Relaxed crystal structures

CsIF6 (Cmcm), relaxed in PBE:
{"group": "Cmcm", "cell": {"a": 8.078, "b": 14.736, "c": 10.091}, "sites": [["I", "4c", 0, 0.1522, 0.25], ["Cs", "4c", 0, 0.8543, 0.25], ["F", "8g", 0.1654, 0.0527, 0.25], ["F", "8g", 0.1895, 0.2444, 0.25], ["F", "8f", 0, 0.146, 0.0506]]}

CsBrF6 (P63mc), relaxed in PBE:
{"group": "P6_3mc", "cell": {"a": 7.658, "c": 11.86}, "sites": [["Br", "2b", "1/3", "2/3", 0], ["Cs", "2b", "1/3", "2/3", 0.3368], ["F", "6c", 0.4524, 0.5476, 0.9086], ["F", "6c", 0.2191, 0.7809, 0.0945]]}

CsBiF6 (R-3m), relaxed in PBE:
{"group": "R-3m", "cell": {"a": 8.398, "c": 8.547}, "sites": [["Cs", "3a", 0, 0, 0], ["Bi", "3b", 0, 0, 0.5], ["F", "18h", 0.1125, 0.8875, 0.6412]]}

CaZrF6 (Fm-3m), relaxed in PBE:
{"group": "Fm-3m", "cell": {"a": 8.606}, "sites": [["Zr", "4a", 0, 0, 0], ["Ca", "4b", 0.5, 0.5, 0.5], ["F", "24e", 0.2355, 0, 0]]}
